Relaxed structures from a DFT study of the gas-phase ligand exchange Ni(CH2CHCH2)Cp + AlCl3 → Ni(CH2CHCH2)Cl + AlCpCl2

They can include metastable forms and fragments. Learned potentials proposed many of the starting structures.

An intermediate (1 Al, 8 C, 3 Cl, 10 H and 1 Ni atoms, singlet), relaxed in ωB97X-D3(BJ):
23
pbc="F F F"
Ni -0.828 -0.368 0.113
C -2.709 -0.464 0.829
H -3.169 -1.041 0.017
H -3.214 0.462 1.114
C -1.81 -1.078 1.711
H -1.547 -0.583 2.652
C -0.956 -2.053 1.159
H -1.346 -2.738 0.394
H -0.102 -2.423 1.732
C 1.408 -0.325 0.113
H 1.525 -0.709 1.126
C 0.975 -1.03 -1.017
H 0.652 -2.073 -1.037
C 1.267 -0.236 -2.188
H 1.011 -0.512 -3.212
C 1.881 0.925 -1.79
H 2.206 1.74 -2.44
C 1.936 0.963 -0.332
H 2.768 1.435 0.209
Al 0.455 2.267 0.134
Cl 0.926 4.229 -0.479
Cl -1.282 1.531 -1.007
Cl -0.048 2.082 2.2
